Relaxed structures: AlAs0.625Sb0.375/In0.5625Al0.4375As on InP(001)

Each layer is strained to the substrate's lattice, and an alloy is one quasirandom cell.

A superlattice of the two layers (Al35As41In13Sb7), relaxed in r2SCAN:
96
Lattice="8.3226 0 0 0 8.3226 0 0 0 35.16" pbc="T T T"
Al 8.308 0.009 0.732
Al 4.175 4.177 0.84
Al 8.308 4.154 0.793
Al 4.174 8.308 0.804
As 2.055 0.016 2.118
As 2.061 4.146 2.183
As 6.262 4.162 2.216
As 6.268 8.321 2.151
Al 1.99 6.269 3.502
Al 6.335 6.268 3.537
Al 2.069 2.053 3.563
Al 6.254 2.052 3.571
As 4.16 2.022 4.949
As 0.003 2.042 4.957
As 0.01 6.293 4.978
Sb 4.153 6.279 5.024
Al 0.004 4.161 6.261
Al 0.004 0.019 6.438
Al 4.159 4.017 6.382
Al 4.159 0.124 6.555
As 2.042 0.056 7.899
As 6.282 0.054 7.896
Sb 2.039 4.128 7.92
Sb 6.285 4.129 7.914
Al 2.075 6.367 9.338
Al 6.25 6.366 9.337
Al 1.957 1.976 9.461
Al 6.367 1.977 9.46
Sb 4.161 2.044 10.934
Sb 4.162 6.286 10.947
As 0.002 2.027 10.966
Sb 0.001 6.282 10.961
Al 0.003 4.042 12.409
Al 0.003 0.108 12.512
Al 4.16 4.153 12.51
Al 4.16 0.015 12.591
As 6.277 4.118 13.841
As 2.062 0.043 13.93
As 6.262 0.049 13.918
As 2.047 4.123 13.854
Al 1.98 6.227 15.209
Al 6.345 6.227 15.177
Al 2.094 2.104 15.338
Al 6.23 2.105 15.332
As 8.307 6.246 16.627
As 8.321 2.073 16.659
As 4.164 2.172 16.748
Sb 4.179 6.153 16.678
In 8.302 4.167 18.224
In 4.183 0.058 18.329
Al 4.18 4.086 18.305
In 8.301 8.312 18.262
As 2.158 4.23 19.703
As 6.165 4.137 19.784
As 6.261 0.012 19.939
As 2.062 8.24 19.859
Al 6.245 2.124 21.249
Al 2.093 6.184 21.205
Al 6.228 6.188 21.205
In 2.072 2.126 21.283
As 4.163 6.133 22.586
As 8.319 6.121 22.57
As 4.279 2.175 22.72
As 8.2 2.182 22.735
Al 4.195 4.195 24.123
Al 8.288 4.2 24.133
In 4.198 8.277 24.127
In 8.279 8.268 24.141
As 2.084 4.169 25.441
As 6.237 4.281 25.559
As 2.091 0 25.654
As 6.223 8.214 25.774
In 2.105 2.149 27.14
In 6.222 2.145 27.142
In 2.103 6.181 27.144
Al 6.223 6.184 27.143
As 8.213 6.21 28.57
As 0.002 2.096 28.69
As 4.276 6.113 28.657
As 4.164 2.198 28.779
Al 4.198 4.198 30.216
In 8.283 4.194 30.234
In 4.199 8.279 30.176
In 8.278 8.276 30.19
As 2.185 4.288 31.642
As 2.083 8.198 31.715
As 6.133 4.168 31.771
As 6.231 8.316 31.844
In 2.114 2.102 33.112
Al 6.212 2.099 33.161
Al 2.099 6.221 33.167
Al 6.222 6.223 33.181
As 0.001 6.216 34.538
As 8.237 2.104 34.568
As 4.159 6.233 34.585
As 4.251 2.09 34.656
